Relaxed structures from a DFT study of these cases:
- a Ga vacancy with added H near the interface of amorphous Al2O3 on amorphous InGa3Zn2O8
- a Ga vacancy near the interface of amorphous Al2O3 on amorphous InGa3Zn2O8

They can include metastable forms and reference structures, such as a clean host or a free molecule. Learned potentials proposed many of the starting structures, and made any amorphous part.

A periodic cell (Al52Ga29In10O158Zn20, charge -1), relaxed in r2SCAN:
269
Lattice="11 0 0 0 11 0 0 0 25.3497" pbc="T T T"
Ga 8.378 3.833 0.166
O 7.852 9.342 0.232
O 0.305 9.853 0.263
In 2.546 3.876 0.439
Zn 7.545 0.32 0.706
Zn 3.623 0.613 0.703
O 5.628 7.153 0.753
Ga 9.59 9.055 0.892
Ga 5.566 5.222 1.04
O 8.934 5.394 1.102
Ga 3.462 7.31 1.079
O 5.8 3.189 1.237
O 3.703 5.434 1.188
In 10.961 6.145 1.202
O 1.516 7.67 1.21
O 9.055 2.716 1.492
Zn -0.001 2.819 1.623
O 0.399 0.934 1.726
O 3.025 2.25 1.697
O 3.327 10.026 1.762
Zn 1.465 9.637 1.887
O 8.99 10.509 2.103
O 6.296 0.365 2.223
O 0.765 4.444 2.294
O 9.846 7.75 2.283
Ga 6.035 2.111 2.67
Zn 8.246 6.345 2.669
O 5.997 5.511 2.908
O 3.935 7.746 2.898
Ga 10.306 0.325 3.103
Zn 8.831 3.527 3.165
O 7.272 7.911 3.21
In 7.292 9.948 3.436
Ga 2.848 1.971 3.482
Ga 3.852 9.757 3.508
Ga 5.617 7.281 3.587
O 0.384 9.783 3.573
O 4.662 2.546 3.945
O 7.318 2.496 3.943
O 0.946 6.731 3.917
Ga 10.665 8.035 3.928
Zn 4.758 4.592 4.019
Ga 1.209 4.82 4.044
O 2.905 0.293 4.15
O 8.881 5.147 4.111
O 9.974 1.81 4.186
O 5.452 9.592 4.398
O 1.695 2.89 4.539
Zn 2.778 7.099 4.537
O 3.034 5.158 4.611
O 8.651 10.643 4.882
Zn 1.603 10.287 5.113
Ga 8.274 1.457 5.186
O 3.008 8.894 5.169
O 5.162 7.121 5.42
O 9.905 7.958 5.572
Ga 5.484 2.427 5.662
Zn 10.818 2.727 5.722
O 6.008 4.249 5.75
O 0.399 4.65 5.761
In 8.038 4.762 5.945
O 6.647 1.101 6.124
Ga 4.718 8.86 6.136
O 8.826 2.774 6.461
In 2.356 3.86 6.482
Zn 10.671 6.314 6.547
In 9.04 9.518 6.642
O 0.444 10.362 6.593
O 4.033 2.518 6.783
Zn 4.999 5.698 6.756
O 7.003 9.09 7.106
O 4.604 10.486 7.081
O 0.982 2.333 7.313
O 1.223 7.205 7.277
O 9.019 5.765 7.388
O 3.374 5.187 7.572
Ga 6.393 10.841 7.61
Zn 1.686 0.54 7.665
Ga 0.78 8.867 7.708
O 8.568 0.166 8.041
O 4.281 8.143 8.04
O 6.008 5.96 8.355
Zn 2.794 6.774 8.423
Ga 4.453 2.151 8.532
In 8.087 2.27 8.472
O 10.084 8.997 8.541
O 6.135 1.416 8.717
O 2.024 9.732 8.702
In 6.347 7.935 8.824
Ga 3.942 9.908 8.834
O 3.232 0.871 8.951
Ga 0.421 2.649 9.097
Zn 8.968 5.145 9.235
O 9.749 3.209 9.398
O 7.389 3.949 9.494
O 5.812 9.947 9.502
O 0.189 0.807 9.621
O 1.619 3.879 9.643
Ga 9.549 10.867 9.682
O 4.503 3.454 9.845
Ga 5.824 4.826 9.795
O 7.939 7.346 10.02
Ga 9.683 7.906 10.02
O 10.375 6.234 10.116
Zn 1.871 0.061 10.308
O 2.458 6.878 10.3
O 8.28 1.057 10.511
Zn 6.369 0.482 10.636
Ga 2.926 3.316 10.833
O 9.709 9.526 11.025
O 3.335 9.876 10.96
In 1.003 5.513 11.207
O 5.771 5.887 11.289
O 2.356 1.664 11.468
Ga 2.75 8.216 11.507
In 9.165 2.666 11.578
Zn 7.654 6.352 11.741
O 0.054 3.483 11.95
O 0.894 8 11.917
O 5.313 1.257 12.075
O 2.786 4.599 12.082
O 8.426 4.61 12.158
Zn 3.686 0.277 12.392
Zn 4.261 5.709 12.447
Ga 1.025 1.555 12.801
Ga 9.64 9.256 12.849
O 10.237 1.07 12.866
O 3.745 7.584 12.877
O 8.281 7.932 12.904
O 0.36 8.427 13.227
O 0.425 5.708 13.342
O 1.994 0.001 13.376
Ga 6.091 2.185 13.444
O 7.968 2.235 13.537
Al 0.086 4.042 13.651
O 6.106 4.03 13.732
Al 8.009 4.165 13.803
O 6.59 10.239 13.839
O 1.237 2.793 14.107
Ga 7.079 8.54 14.145
Al 0.55 7.025 14.444
O 9.58 10.07 14.484
Ga 9.409 1.043 14.62
O 9.611 3.93 14.612
Al 3.757 7.514 14.644
O 4.123 5.688 14.737
O 7.621 5.672 14.762
Al 5.837 5.369 15.005
O 5.719 7.524 14.96
Al 1.996 10.475 15.045
O 5.487 1.548 15.109
O 3.33 9.267 15.088
O 2.093 6.841 15.217
Al 6.43 0.036 15.372
O 10.21 7.342 15.543
O 3.2 3.429 15.66
Al 2.625 5.128 15.754
O 8.044 0.496 15.935
Al 1.551 2.539 15.856
O 8.031 8.367 15.902
O 2.323 0.92 15.999
O 10.536 1.872 15.983
Al 8.59 6.576 15.984
Al 9.903 9.088 16.004
O 0.671 9.694 15.98
Al 4.724 2.802 16.189
O 0.85 4.295 16.158
Al 9.918 3.588 16.409
O 5.806 4.221 16.435
O 5.712 9.848 16.447
Al 4.06 9.421 16.682
Al 6.298 8.096 16.791
O 8.107 2.939 16.981
O 9.094 5.167 16.963
O 4.334 7.747 17.14
O 6.998 6.423 17.175
Al 7.34 4.509 17.342
Al 8.046 1.291 17.515
O 2.745 5.395 17.528
O 4.403 1.955 17.669
Al 1.199 9.653 17.704
O 2.95 10.214 17.669
O 1.64 2.509 17.808
Al 2.78 1.036 17.91
O 10.215 9.143 18.018
Al 1.303 4.375 18.141
Al 3.023 7.024 18.128
O 10.398 3.457 18.236
O 1.514 7.989 18.166
O 6.614 0.627 18.324
O 6.902 8.566 18.432
O 9.424 0.841 18.528
Al 0.017 1.807 18.538
O 0.942 0.177 18.594
O 0.243 5.739 18.572
Al 9.579 5.047 18.918
Al 7.388 6.89 18.943
Al 10.887 7.431 18.913
O 7.596 4.805 19.092
O 9.13 6.898 19.067
Al 5.228 1.572 19.214
Al 9.542 10.256 19.336
Al 6.474 10.083 19.359
O 3.498 0.94 19.674
O 4.843 9.369 19.709
O 3.553 6.837 19.783
O 2.004 4.247 19.979
O 6.052 2.936 20.12
O 6.068 6.474 20.076
O 8.048 10.04 20.224
O 0.572 1.871 20.263
Al 1.075 0.13 20.479
Al 6.262 4.728 20.497
O 5.831 0.49 20.631
O 0.31 7.511 20.639
O 2.216 9.739 20.605
O 9.875 4.713 20.656
Al 5.012 7.84 20.671
Al 3.88 10.489 20.689
Al 3.032 5.485 20.765
O 10.53 10.293 20.771
Al 1.432 3.052 21.171
O 4.463 4.616 21.377
Al 6.656 1.857 21.469
Al 0.145 5.828 21.494
Al 1.847 8.133 21.521
O 6.353 8.541 21.685
O 1.9 6.232 21.895
O 3.69 8.184 21.919
Al 7.704 9.549 21.899
O 8.341 2.327 21.963
O 7.283 4.875 22.028
Al 8.975 4.211 22.121
O 2.781 2.441 22.228
O 1.106 0.362 22.291
O 0.536 3.978 22.349
O 4.027 10.933 22.495
Al 10.73 10.135 22.589
Al 4.215 3.401 22.65
O 9.886 6.024 22.744
O 9.198 9.028 22.722
O 5.71 2.467 22.845
O 7.21 0.06 22.882
Al 2.58 0.821 23.041
O 0.924 8.785 23.037
Al 8.532 1.325 23.446
Al 6.655 5.735 23.458
O 5.086 6.363 23.462
Al 9.328 7.442 23.54
Al 4.292 7.881 23.516
Al 5.479 10.782 23.546
O 10.035 0.443 23.878
O 9.364 3.742 23.901
Al 0.135 3.933 24.025
O 7.667 7.074 24.062
O 5.446 9.126 24.186
O 4.098 3.462 24.42
O 2.198 0.512 24.703
O 2.979 7.978 24.688
O 7.586 1.913 24.844
Al 5.761 2.607 24.77
O 6.689 4.535 24.828
Al 1.158 8.343 24.781
O 5.203 0.855 24.926
O 0.614 2.556 25.035
O 0.992 5.13 24.983
O 10.353 7.667 24.977
Al 6.648 8.159 25.074
Al 0.475 0.706 25.203

A periodic cell (Al52Ga29In10O158Zn20, charge -2, net moment 1 μB), relaxed in r2SCAN:
269
Lattice="11 0 0 0 11 0 0 0 25.3497" pbc="T T T"
Ga 8.352 3.888 0.234
O 7.84 9.343 0.235
O 0.277 9.87 0.28
In 2.502 3.87 0.445
Zn 7.521 0.309 0.724
Zn 3.599 0.631 0.701
O 5.594 7.155 0.744
Ga 9.565 9.064 0.926
Ga 5.526 5.216 1.014
Ga 3.429 7.311 1.052
O 5.76 3.173 1.229
O 3.664 5.437 1.169
O 8.911 5.45 1.17
In 10.947 6.164 1.246
O 1.492 7.689 1.212
O 8.953 2.809 1.622
O 2.981 2.251 1.691
Zn 10.896 2.835 1.688
O 3.278 10.04 1.734
O 0.323 0.955 1.757
Zn 1.419 9.665 1.91
O 8.948 10.527 2.125
O 6.236 0.338 2.202
O 0.745 4.44 2.305
O 9.827 7.772 2.321
Ga 5.989 2.083 2.654
Zn 8.252 6.358 2.794
O 3.906 7.763 2.843
O 5.972 5.496 2.858
Ga 10.245 0.347 3.16
O 7.227 7.949 3.169
Zn 8.674 3.634 3.309
Ga 2.805 1.983 3.479
Ga 5.587 7.263 3.485
Ga 3.809 9.782 3.473
In 7.25 9.977 3.468
O 0.341 9.803 3.592
O 4.616 2.522 3.917
O 0.917 6.714 3.891
O 7.241 2.436 3.958
Zn 4.758 4.579 4.008
Ga 10.662 8.046 3.961
O 2.839 0.298 4.119
Ga 1.223 4.791 4.054
O 9.94 1.841 4.248
O 8.674 5.204 4.335
O 5.394 9.651 4.388
Zn 2.765 7.091 4.458
O 1.683 2.902 4.555
O 3.034 5.162 4.616
O 8.629 10.662 4.901
O 2.936 8.894 5.084
Zn 1.568 10.316 5.131
Ga 8.249 1.491 5.23
O 5.102 7.13 5.301
Ga 5.45 2.427 5.632
O 9.917 7.953 5.606
O 5.897 4.244 5.693
Zn 10.687 2.838 5.803
O 0.424 4.668 5.771
Ga 4.628 8.841 6.047
O 6.613 1.105 6.141
In 7.808 4.964 6.279
O 8.732 2.836 6.505
In 2.341 3.858 6.528
Zn 10.732 6.317 6.57
O 0.435 10.302 6.626
Zn 4.839 5.766 6.671
In 9.032 9.525 6.667
O 4.003 2.489 6.778
O 4.524 10.491 6.986
O 6.99 9.123 7.15
O 0.914 2.347 7.333
O 1.278 7.132 7.404
O 9.207 5.721 7.531
Ga 6.293 10.811 7.533
Zn 1.573 0.533 7.711
O 3.346 5.197 7.656
Ga 0.791 8.796 7.747
O 4.192 8.117 7.844
O 6.352 5.923 7.871
O 8.689 0.179 8.058
Ga 4.442 2.096 8.519
In 8.05 2.195 8.487
O 10.062 8.91 8.504
O 6.108 1.302 8.726
Zn 2.821 6.744 8.723
O 2.001 9.719 8.73
Ga 3.861 9.885 8.69
In 6.159 7.846 8.82
O 3.189 0.846 8.938
Ga 0.376 2.643 9.119
O 7.296 3.949 9.294
Zn 8.958 5.021 9.3
O 9.689 3.124 9.506
Ga 5.761 4.93 9.543
O 5.579 9.866 9.521
O 0.202 0.804 9.635
O 1.559 3.898 9.639
Ga 9.573 10.832 9.717
O 4.51 3.447 9.76
O 4.673 6.495 9.884
Ga 9.544 7.88 9.953
O 7.769 7.503 10.082
Zn 1.87 0.094 10.353
O 10.066 6.197 10.427
O 1.829 7.175 10.468
Zn 6.31 0.353 10.624
O 8.244 0.939 10.555
Ga 2.962 3.37 10.79
O 9.9 9.454 11
In 0.878 5.409 11.203
O 3.017 9.854 11.226
O 6.065 5.527 11.415
O 2.404 1.738 11.482
In 9.19 2.518 11.648
Zn 7.91 6.298 11.724
Zn 4.23 6.084 11.815
O 2.841 4.763 11.91
Ga 2.235 8.325 11.862
O 0.069 3.45 11.992
O 5.319 1.169 12.091
O 8.439 4.459 12.166
Zn 3.669 0.254 12.445
Ga 1.08 1.621 12.818
Ga 9.932 9.117 12.834
O 10.309 1.052 12.873
O 3.581 7.561 12.868
O 8.469 7.873 12.918
O 0.674 8.362 13.078
O 0.416 5.703 13.325
O 1.993 0.095 13.47
Ga 6.126 2.07 13.455
O 8.011 2.125 13.584
Al 0.093 4.049 13.693
O 6.152 3.895 13.783
Al 8.017 4.074 13.825
O 6.688 10.228 13.832
O 1.282 2.843 14.141
Ga 7.202 8.527 14.089
Al 0.637 7.065 14.369
O 9.668 10.008 14.432
Ga 9.457 0.967 14.62
O 9.621 3.898 14.634
Al 3.798 7.463 14.629
O 7.625 5.622 14.738
O 4.182 5.7 14.895
O 5.768 7.59 14.891
Al 5.85 5.249 14.975
O 5.516 1.474 15.136
O 3.336 9.247 15.086
Al 2.013 10.475 15.09
O 2.117 6.804 15.233
Al 6.487 10.98 15.38
O 10.259 7.318 15.471
O 3.229 3.408 15.702
Al 2.684 5.123 15.794
Al 1.578 2.533 15.887
Al 8.632 6.536 15.932
O 8.089 8.333 15.888
O 8.111 0.412 15.961
O 10.57 1.838 15.986
Al 9.942 9.047 15.971
O 0.689 9.686 16.017
O 2.347 0.913 16.054
Al 4.75 2.744 16.202
O 0.857 4.265 16.209
Al 9.945 3.556 16.426
O 5.846 4.145 16.447
O 5.732 9.828 16.452
Al 6.318 8.064 16.735
Al 4.079 9.396 16.673
O 8.146 2.903 16.979
O 9.116 5.147 16.956
O 7.012 6.394 17.147
O 4.361 7.728 17.143
Al 7.367 4.48 17.33
Al 8.081 1.256 17.517
O 2.756 5.372 17.574
O 4.42 1.921 17.694
Al 1.221 9.627 17.735
O 2.976 10.182 17.685
O 1.654 2.493 17.85
Al 2.794 1.012 17.934
Al 3.051 7.009 18.135
O 10.246 9.106 18.051
Al 1.305 4.36 18.156
O 1.536 7.961 18.186
O 6.64 0.611 18.331
O 10.398 3.433 18.262
O 6.911 8.546 18.398
O 9.446 0.81 18.548
O 0.967 0.159 18.618
Al 0.034 1.787 18.558
O 0.243 5.721 18.597
Al 9.58 5.03 18.93
Al 7.392 6.875 18.909
Al 10.891 7.417 18.917
O 7.605 4.78 19.083
O 9.131 6.877 19.074
Al 5.248 1.55 19.231
Al 6.487 10.055 19.331
Al 9.55 10.22 19.349
O 3.514 0.918 19.698
O 4.865 9.353 19.729
O 3.568 6.824 19.799
O 1.985 4.238 20.015
O 6.061 2.927 20.135
O 6.083 6.463 20.064
O 8.046 9.994 20.225
O 0.567 1.855 20.288
Al 1.073 0.116 20.496
Al 6.275 4.72 20.492
O 5.855 0.481 20.645
O 0.305 7.508 20.648
O 2.213 9.724 20.617
O 9.866 4.71 20.675
Al 5.02 7.817 20.681
Al 3.881 10.463 20.703
Al 3.026 5.475 20.775
O 10.525 10.284 20.79
Al 1.405 3.047 21.202
O 4.462 4.608 21.382
Al 6.659 1.855 21.487
Al 0.132 5.833 21.497
Al 1.839 8.126 21.535
O 6.349 8.507 21.72
O 1.89 6.221 21.907
O 3.686 8.18 21.924
Al 7.69 9.535 21.905
O 8.339 2.329 22.002
O 7.28 4.875 22.036
O 2.767 2.442 22.245
Al 8.975 4.217 22.153
O 1.103 0.348 22.304
O 0.491 3.953 22.385
O 4.015 10.928 22.505
Al 10.719 10.136 22.606
Al 4.206 3.401 22.66
O 9.184 9.031 22.738
O 9.881 6.037 22.753
O 7.199 0.05 22.896
O 5.704 2.468 22.858
O 0.905 8.78 23.05
Al 2.569 0.822 23.053
Al 8.51 1.311 23.475
Al 6.646 5.736 23.461
O 5.071 6.354 23.467
Al 4.285 7.877 23.522
Al 9.316 7.448 23.56
Al 5.466 10.775 23.553
O 10.024 0.449 23.891
O 9.323 3.796 23.959
Al 0.094 3.954 24.065
O 7.655 7.07 24.076
O 5.432 9.123 24.198
O 4.08 3.466 24.428
O 2.159 0.549 24.715
O 2.954 7.979 24.674
Al 5.747 2.6 24.781
O 6.673 4.544 24.845
Al 1.129 8.351 24.796
O 5.176 0.855 24.921
O 7.581 1.901 24.878
O 0.964 5.153 25.002
O 10.33 7.678 25.002
O 0.548 2.579 25.086
Al 6.636 8.158 25.088
Al 0.44 0.729 25.235

A periodic cell (Al52Ga29In10O158Zn20, charge +1, net moment 2 μB), relaxed in r2SCAN:
269
Lattice="11 0 0 0 11 0 0 0 25.3497" pbc="T T T"
Ga 8.394 3.842 0.165
O 7.866 9.359 0.237
O 0.312 9.875 0.268
In 2.55 3.888 0.445
Zn 7.571 0.351 0.735
Zn 3.624 0.629 0.711
O 5.635 7.146 0.755
Ga 9.6 9.071 0.906
Ga 5.566 5.216 1.054
O 8.955 5.401 1.103
Ga 3.461 7.313 1.081
O 5.793 3.199 1.236
O 3.702 5.44 1.204
In 10.977 6.159 1.216
O 1.524 7.691 1.22
O 9.052 2.728 1.502
Zn 10.998 2.845 1.626
O 0.401 0.96 1.728
O 3.02 2.261 1.694
O 3.335 10.024 1.744
Zn 1.471 9.663 1.896
O 8.994 10.528 2.111
O 6.294 0.388 2.223
O 0.785 4.457 2.298
O 9.851 7.76 2.289
Ga 6.021 2.13 2.679
Zn 8.265 6.348 2.681
O 5.993 5.507 2.919
O 3.937 7.75 2.892
Ga 10.311 0.348 3.103
Zn 8.813 3.535 3.181
O 7.277 7.918 3.2
In 7.283 9.957 3.419
Ga 2.835 1.999 3.482
Ga 3.857 9.773 3.492
Ga 5.623 7.283 3.565
O 0.381 9.801 3.573
O 4.644 2.575 3.943
O 0.938 6.727 3.919
Ga 10.674 8.052 3.929
O 7.295 2.517 3.965
Zn 4.744 4.617 4.042
O 2.914 0.312 4.124
Ga 1.217 4.815 4.063
O 8.861 5.15 4.144
O 9.949 1.81 4.202
O 5.449 9.604 4.39
O 1.685 2.912 4.546
Zn 2.768 7.118 4.497
O 3.032 5.179 4.701
O 8.6 10.648 4.902
Zn 1.619 10.329 5.097
Ga 8.246 1.466 5.202
O 2.995 8.904 5.151
O 5.161 7.133 5.398
O 9.916 7.964 5.577
Ga 5.446 2.451 5.662
Zn 10.821 2.733 5.706
O 5.949 4.273 5.79
O 0.398 4.657 5.783
In 7.981 4.771 5.967
O 6.608 1.125 6.145
Ga 4.708 8.855 6.104
O 8.795 2.782 6.483
Zn 10.633 6.303 6.527
In 2.337 3.934 6.563
In 8.944 9.479 6.618
O 0.457 10.376 6.57
Zn 4.887 5.781 6.748
O 3.98 2.529 6.78
O 6.918 9.075 7.137
O 4.555 10.471 7.058
O 0.957 2.358 7.317
O 9 5.756 7.419
O 1.159 7.148 7.367
Ga 0.758 8.855 7.63
Ga 6.34 10.832 7.593
Zn 1.611 0.54 7.686
O 3.363 5.228 7.748
O 8.521 0.135 8.037
O 4.204 8.089 8.035
O 6.082 5.958 8.259
O 10.041 8.979 8.446
Ga 4.396 2.029 8.487
In 8.037 2.223 8.461
Zn 2.671 6.815 8.615
O 6.093 1.369 8.728
O 1.972 9.668 8.713
Ga 3.859 9.863 8.763
In 6.247 7.939 8.897
O 3.161 0.801 8.966
Ga 0.337 2.632 9.07
Zn 8.879 5.086 9.217
O 9.67 3.19 9.437
O 7.299 3.894 9.523
Ga 5.697 4.715 9.509
O 0.14 0.796 9.557
O 1.531 3.866 9.643
O 5.636 9.936 9.55
Ga 9.518 10.844 9.668
O 4.438 3.369 9.777
Ga 9.655 7.94 9.907
O 7.89 7.498 10.104
Zn 1.744 10.949 10.324
O 10.125 6.221 10.367
O 8.229 0.973 10.52
O 1.956 7.041 10.469
Zn 6.286 0.44 10.668
Ga 2.878 3.226 10.774
O 5.263 7.148 10.857
O 9.984 9.503 10.976
O 5.3 5.846 11.11
In 0.895 5.347 11.188
O 3.019 9.78 11.194
O 2.242 1.623 11.423
In 9.065 2.598 11.605
Zn 8.413 6.441 11.755
Ga 2.354 8.201 11.854
O 5.162 1.274 12.045
O 10.973 3.427 11.982
O 2.748 4.506 12.018
O 8.394 4.629 12.129
Zn 3.565 0.245 12.392
Ga 0.966 1.604 12.797
Ga 10.048 9.214 12.831
O 10.168 1.087 12.939
Zn 4.076 5.494 12.854
O 3.518 7.404 13.004
O 8.605 7.958 12.953
O 0.718 8.333 13.043
Ga 5.923 2.326 13.335
O 0.412 5.676 13.319
O 1.881 0.072 13.439
O 7.763 2.373 13.353
O 5.924 4.215 13.625
Al 0.035 4.024 13.682
O 6.708 10.215 13.74
Al 7.954 4.168 13.758
O 1.219 2.813 14.131
Ga 7.258 8.546 14.07
Al 0.643 7.061 14.341
O 9.767 10.005 14.49
O 9.559 3.841 14.617
Ga 9.598 0.909 14.728
O 7.676 5.654 14.739
Al 3.735 7.537 14.763
O 4.139 5.73 14.908
O 5.834 7.522 14.88
O 5.501 1.588 15.027
Al 5.888 5.487 15.05
O 3.37 9.327 15.055
Al 2.012 10.503 15.068
Al 6.486 0.078 15.225
O 2.073 6.831 15.303
O 10.298 7.305 15.489
O 3.208 3.45 15.656
Al 2.597 5.133 15.826
O 8.095 0.528 15.859
Al 1.579 2.541 15.871
Al 8.678 6.552 15.931
O 8.132 8.354 15.875
O 2.377 0.934 16.025
Al 10.018 9.022 16.008
O 0.751 9.681 16.039
O 10.622 1.845 16.064
Al 4.754 2.822 16.148
O 0.847 4.29 16.199
O 5.797 9.879 16.344
Al 9.933 3.573 16.427
O 5.878 4.21 16.381
Al 4.141 9.49 16.633
Al 6.407 8.136 16.702
O 8.162 2.928 17.003
O 9.139 5.172 16.969
O 4.325 7.768 16.997
O 7.025 6.426 17.128
Al 7.382 4.502 17.32
Al 8.075 1.267 17.487
O 4.459 1.976 17.635
O 2.745 5.39 17.585
Al 1.303 9.653 17.737
O 3.039 10.221 17.684
O 1.674 2.507 17.823
Al 2.838 1.059 17.902
O 10.24 9.087 18.023
Al 3.07 7.046 18.083
Al 1.301 4.348 18.174
O 1.547 7.98 18.202
O 6.648 0.618 18.306
O 10.425 3.453 18.264
O 6.93 8.575 18.378
O 9.454 0.797 18.498
Al 0.045 1.783 18.514
O 0.983 0.162 18.605
O 0.259 5.725 18.681
Al 10.888 7.432 18.845
Al 7.399 6.894 18.907
Al 9.573 5.018 18.958
O 7.617 4.809 19.072
O 9.15 6.892 19.11
Al 5.272 1.593 19.18
Al 6.505 10.078 19.333
Al 9.562 10.224 19.326
O 3.543 0.978 19.649
O 3.628 6.851 19.726
O 4.882 9.365 19.709
O 2.021 4.213 19.968
O 6.074 2.941 20.118
O 6.103 6.481 20.061
O 8.066 10.024 20.223
O 0.571 1.861 20.265
Al 1.097 0.128 20.478
Al 6.269 4.735 20.486
O 5.831 0.487 20.61
Al 3.063 5.481 20.643
O 2.285 9.774 20.609
O 9.836 4.642 20.704
O 0.319 7.537 20.655
Al 5.04 7.838 20.672
Al 3.966 10.55 20.673
O 10.581 10.212 20.751
Al 1.468 3.024 21.17
O 4.445 4.628 21.354
Al 6.634 1.843 21.476
Al 0.096 5.704 21.538
Al 1.92 8.252 21.571
O 1.826 6.327 21.668
O 6.363 8.523 21.702
O 3.71 8.136 21.935
Al 7.707 9.537 21.903
O 8.325 2.291 21.963
O 7.261 4.865 22.029
Al 8.882 4.101 22.119
O 2.807 2.42 22.218
O 1.112 0.364 22.284
O 0.651 4.045 22.352
O 4.048 10.923 22.495
Al 4.217 3.417 22.65
Al 10.734 10.149 22.604
O 9.212 9.034 22.719
O 5.71 2.482 22.841
O 9.921 6.065 22.767
O 7.198 0.05 22.876
Al 2.596 0.809 23.042
O 0.949 8.806 23.042
Al 8.515 1.288 23.456
Al 6.664 5.737 23.474
O 5.083 6.331 23.462
Al 4.322 7.862 23.54
Al 9.333 7.459 23.566
Al 5.48 10.771 23.574
O 10.038 0.442 23.866
O 9.377 3.746 23.869
Al 0.145 3.957 24.021
O 7.671 7.082 24.071
O 5.456 9.116 24.204
O 4.098 3.481 24.416
O 2.201 0.521 24.701
O 2.978 7.959 24.676
O 7.593 1.915 24.843
Al 5.76 2.618 24.774
O 6.709 4.529 24.829
Al 1.165 8.36 24.803
O 5.198 0.869 24.925
O 0.607 2.572 25.024
O 1.002 5.152 24.977
O 10.366 7.691 24.988
Al 6.667 8.165 25.103
Al 0.485 0.725 25.212
